Relaxed structures from a DFT study of SiHMe3 adsorbed on bare Ge(100), with buckled dimers (p(2×2))

They can include metastable forms and reference structures, such as a clean host or a free molecule. Learned potentials proposed many of the starting structures, and made any amorphous part.

A slab (C3Ge56H26Si), relaxed in r2SCAN+rVV10 with the first 32 atoms held:
86
Lattice="11.3135 0 0 0 11.3135 0 0 0 31" pbc="T T F"
H 3.683 0.842 5.007
H 9.322 0.855 5
H 4.815 1.974 5.007
H 10.459 1.992 5
H 0.855 3.665 5
H 6.498 3.683 5.007
H 1.992 4.802 5
H 7.63 4.815 5.007
H 3.665 6.511 5
H 9.34 6.498 5.007
H 4.802 7.649 5
H 10.472 7.63 5.007
H 0.842 9.34 5.007
H 6.511 9.322 5
H 1.974 10.472 5.007
H 7.649 10.459 5
Ge 2.828 0 5.938
Ge 8.485 0 5.938
Ge 0 2.828 5.938
Ge 5.657 2.828 5.938
Ge 2.828 5.657 5.938
Ge 8.485 5.657 5.938
Ge 0 8.485 5.938
Ge 5.657 8.485 5.938
Ge 1.414 1.414 7.353
Ge 7.071 1.414 7.353
Ge 4.243 4.243 7.353
Ge 9.899 4.243 7.353
Ge 1.414 7.071 7.353
Ge 7.071 7.071 7.353
Ge 4.243 9.899 7.353
Ge 9.899 9.899 7.353
Ge 11.302 0.007 8.758
Ge 8.529 2.784 8.761
Ge 2.786 2.871 8.76
Ge 0.009 5.647 8.759
Ge 5.65 5.668 8.759
Ge 2.873 8.442 8.761
Ge 8.438 8.532 8.76
Ge 5.663 11.307 8.762
Ge 4.22 1.437 10.086
Ge 7.089 4.221 10.078
Ge 9.877 7.093 10.075
Ge 1.436 9.881 10.079
Ge 9.918 1.388 10.263
Ge 1.394 4.263 10.259
Ge 4.269 7.052 10.263
Ge 7.048 9.922 10.265
Ge 5.671 2.823 11.465
Ge 8.492 5.652 11.46
Ge 0.005 8.479 11.46
Ge 2.834 11.299 11.465
Ge 0.01 2.813 11.713
Ge 2.843 5.646 11.713
Ge 5.658 8.488 11.727
Ge 8.482 11.312 11.728
Ge 7.087 1.572 13.046
Ge 9.754 4.195 13.045
Ge 1.461 7.215 13.045
Ge 4.084 9.883 13.046
Ge 1.584 1.446 13.058
Ge 4.211 4.073 13.057
Ge 7.232 7.095 13.052
Ge 9.876 9.739 13.053
Ge 6.348 4.958 13.823
Ge 10.645 6.324 13.82
Ge 0.7 10.622 13.823
Ge 5 0.656 13.984
Ge 8.035 3.277 14.645
Ge 8.965 8.005 14.647
Ge 2.379 8.933 14.645
Ge 3.256 2.402 14.7
H 6.013 8.639 15.568
H 8.332 10.948 15.574
H 5.453 0.206 15.679
C 5.791 8.969 16.585
C 7.999 11.178 16.589
H 8.186 0.923 16.776
H 4.734 8.778 16.78
Si 6.208 10.76 16.819
H 6.39 8.355 17.264
H 8.612 10.585 17.274
H 4.388 0.015 18.392
C 5.464 0.186 18.354
H 5.643 1.262 18.4
H 5.911 11.045 19.243

A slab (C3Ge56H26Si), relaxed in r2SCAN+rVV10 with the first 32 atoms held:
86
Lattice="11.3135 0 0 0 11.3135 0 0 0 31" pbc="T T F"
H 3.683 0.842 5.007
H 9.322 0.855 5
H 4.815 1.974 5.007
H 10.459 1.992 5
H 0.855 3.665 5
H 6.498 3.683 5.007
H 1.992 4.802 5
H 7.63 4.815 5.007
H 3.665 6.511 5
H 9.34 6.498 5.007
H 4.802 7.649 5
H 10.472 7.63 5.007
H 0.842 9.34 5.007
H 6.511 9.322 5
H 1.974 10.472 5.007
H 7.649 10.459 5
Ge 2.828 0 5.938
Ge 8.485 0 5.938
Ge 0 2.828 5.938
Ge 5.657 2.828 5.938
Ge 2.828 5.657 5.938
Ge 8.485 5.657 5.938
Ge 0 8.485 5.938
Ge 5.657 8.485 5.938
Ge 1.414 1.414 7.353
Ge 7.071 1.414 7.353
Ge 4.243 4.243 7.353
Ge 9.899 4.243 7.353
Ge 1.414 7.071 7.353
Ge 7.071 7.071 7.353
Ge 4.243 9.899 7.353
Ge 9.899 9.899 7.353
Ge 11.306 0.011 8.758
Ge 8.53 2.785 8.761
Ge 2.782 2.875 8.759
Ge 0.006 5.651 8.761
Ge 5.646 5.664 8.758
Ge 2.872 8.44 8.761
Ge 8.442 8.528 8.76
Ge 5.666 11.304 8.759
Ge 4.22 1.437 10.075
Ge 7.092 4.224 10.079
Ge 9.876 7.094 10.086
Ge 1.432 9.878 10.078
Ge 9.926 1.395 10.262
Ge 1.391 4.266 10.264
Ge 4.263 7.045 10.262
Ge 7.05 9.92 10.261
Ge 5.661 2.822 11.461
Ge 8.49 5.643 11.465
Ge 0.014 8.48 11.465
Ge 2.835 11.31 11.46
Ge 0.002 2.831 11.726
Ge 2.826 5.655 11.726
Ge 5.667 8.471 11.714
Ge 8.5 11.304 11.714
Ge 7.118 1.561 13.047
Ge 9.742 4.226 13.044
Ge 1.432 7.23 13.044
Ge 4.097 9.854 13.046
Ge 1.575 1.439 13.053
Ge 4.219 4.083 13.053
Ge 7.24 7.102 13.058
Ge 9.868 9.731 13.058
Ge 4.988 0.67 13.82
Ge 6.356 4.965 13.825
Ge 0.692 10.615 13.823
Ge 10.661 6.311 13.981
Ge 3.307 2.351 14.648
Ge 8.039 3.279 14.645
Ge 2.379 8.933 14.645
Ge 8.914 8.057 14.698
H 2.7 5.266 15.639
H 0.403 2.964 15.654
H 11.124 5.852 15.668
C 0.133 3.329 16.648
C 2.341 5.536 16.635
H 10.381 3.148 16.8
Si 0.545 5.127 16.841
H 2.525 6.602 16.786
H 0.698 2.739 17.375
H 2.936 4.971 17.359
C 11.087 5.908 18.34
H 10.011 5.732 18.367
H 11.259 6.986 18.354
H 0.208 5.485 19.25

A slab (C3Ge56H26Si), relaxed in r2SCAN+rVV10 with the first 32 atoms held:
86
Lattice="11.3135 0 0 0 11.3135 0 0 0 31" pbc="T T F"
H 3.683 0.842 5.007
H 9.322 0.855 5
H 4.815 1.974 5.007
H 10.459 1.992 5
H 0.855 3.665 5
H 6.498 3.683 5.007
H 1.992 4.802 5
H 7.63 4.815 5.007
H 3.665 6.511 5
H 9.34 6.498 5.007
H 4.802 7.649 5
H 10.472 7.63 5.007
H 0.842 9.34 5.007
H 6.511 9.322 5
H 1.974 10.472 5.007
H 7.649 10.459 5
Ge 2.828 0 5.938
Ge 8.485 0 5.938
Ge 0 2.828 5.938
Ge 5.657 2.828 5.938
Ge 2.828 5.657 5.938
Ge 8.485 5.657 5.938
Ge 0 8.485 5.938
Ge 5.657 8.485 5.938
Ge 1.414 1.414 7.353
Ge 7.071 1.414 7.353
Ge 4.243 4.243 7.353
Ge 9.899 4.243 7.353
Ge 1.414 7.071 7.353
Ge 7.071 7.071 7.353
Ge 4.243 9.899 7.353
Ge 9.899 9.899 7.353
Ge 11.307 0.01 8.758
Ge 8.531 2.784 8.761
Ge 2.782 2.875 8.759
Ge 0.007 5.65 8.761
Ge 5.646 5.663 8.758
Ge 2.873 8.439 8.761
Ge 8.443 8.527 8.76
Ge 5.667 11.303 8.758
Ge 4.22 1.435 10.074
Ge 7.093 4.224 10.078
Ge 9.876 7.093 10.086
Ge 1.432 9.876 10.079
Ge 9.927 1.394 10.262
Ge 1.391 4.265 10.264
Ge 4.263 7.043 10.262
Ge 7.051 9.919 10.26
Ge 5.662 2.82 11.458
Ge 8.491 5.641 11.466
Ge 0.015 8.477 11.466
Ge 2.836 11.307 11.459
Ge 0.003 2.83 11.727
Ge 2.827 5.654 11.727
Ge 5.668 8.469 11.713
Ge 8.502 11.302 11.713
Ge 7.119 1.559 13.044
Ge 9.742 4.225 13.045
Ge 1.431 7.227 13.047
Ge 4.098 9.85 13.045
Ge 1.578 1.437 13.051
Ge 4.221 4.08 13.05
Ge 7.241 7.102 13.058
Ge 9.87 9.73 13.058
Ge 4.991 0.665 13.816
Ge 6.357 4.965 13.823
Ge 0.694 10.614 13.824
Ge 10.66 6.308 13.986
Ge 3.313 2.346 14.645
Ge 8.038 3.277 14.644
Ge 2.38 8.932 14.646
Ge 8.914 8.057 14.699
H 0.363 2.964 15.519
H 2.684 5.285 15.547
H 11.105 5.85 15.687
C 0.152 3.281 16.543
C 2.352 5.5 16.565
H 10.411 3.084 16.748
Si 0.564 5.07 16.801
H 2.534 6.558 16.765
H 0.762 2.66 17.206
H 2.97 4.903 17.242
H 10.08 5.586 18.419
C 11.154 5.768 18.365
H 0.012 6.843 18.435
H 0.308 5.294 19.232

A slab (C3Ge56H26Si), relaxed in r2SCAN+rVV10 with the first 32 atoms held:
86
Lattice="11.3135 0 0 0 11.3135 0 0 0 31" pbc="T T F"
H 3.683 0.842 5.007
H 9.322 0.855 5
H 4.815 1.974 5.007
H 10.459 1.992 5
H 0.855 3.665 5
H 6.498 3.683 5.007
H 1.992 4.802 5
H 7.63 4.815 5.007
H 3.665 6.511 5
H 9.34 6.498 5.007
H 4.802 7.649 5
H 10.472 7.63 5.007
H 0.842 9.34 5.007
H 6.511 9.322 5
H 1.974 10.472 5.007
H 7.649 10.459 5
Ge 2.828 0 5.938
Ge 8.485 0 5.938
Ge 0 2.828 5.938
Ge 5.657 2.828 5.938
Ge 2.828 5.657 5.938
Ge 8.485 5.657 5.938
Ge 0 8.485 5.938
Ge 5.657 8.485 5.938
Ge 1.414 1.414 7.353
Ge 7.071 1.414 7.353
Ge 4.243 4.243 7.353
Ge 9.899 4.243 7.353
Ge 1.414 7.071 7.353
Ge 7.071 7.071 7.353
Ge 4.243 9.899 7.353
Ge 9.899 9.899 7.353
Ge 11.303 0.01 8.759
Ge 8.528 2.786 8.76
Ge 2.784 2.874 8.76
Ge 0.01 5.65 8.758
Ge 5.65 5.664 8.761
Ge 2.875 8.439 8.76
Ge 8.439 8.529 8.761
Ge 5.663 11.303 8.758
Ge 4.223 1.436 10.077
Ge 7.094 4.22 10.085
Ge 9.876 7.089 10.079
Ge 1.436 9.877 10.075
Ge 9.919 1.394 10.26
Ge 1.393 4.269 10.262
Ge 4.265 7.048 10.264
Ge 7.043 9.919 10.262
Ge 2.821 0.005 11.46
Ge 5.641 2.834 11.463
Ge 8.478 5.672 11.467
Ge 11.307 8.493 11.459
Ge 8.469 0.01 11.713
Ge 11.302 2.844 11.714
Ge 2.828 5.659 11.726
Ge 5.653 8.483 11.727
Ge 1.558 1.461 13.045
Ge 4.224 4.084 13.041
Ge 7.226 7.088 13.047
Ge 9.851 9.754 13.045
Ge 7.099 1.583 13.056
Ge 9.728 4.211 13.059
Ge 1.435 7.232 13.051
Ge 4.08 9.875 13.052
Ge 4.963 0.698 13.822
Ge 10.611 6.349 13.824
Ge 0.666 10.646 13.818
Ge 6.306 5.003 13.982
Ge 3.277 2.381 14.643
Ge 8.93 8.037 14.646
Ge 2.346 8.965 14.646
Ge 8.053 3.256 14.698
H 2.946 6.041 15.578
H 5.26 8.341 15.631
H 5.834 5.451 15.672
C 3.282 5.787 16.585
C 5.506 7.979 16.632
H 3.086 4.725 16.751
Si 5.076 6.186 16.824
H 6.57 8.153 16.804
H 2.676 6.37 17.286
H 4.932 8.578 17.344
C 5.805 5.406 18.346
H 5.621 4.33 18.362
H 6.882 5.571 18.399
H 5.351 5.839 19.242
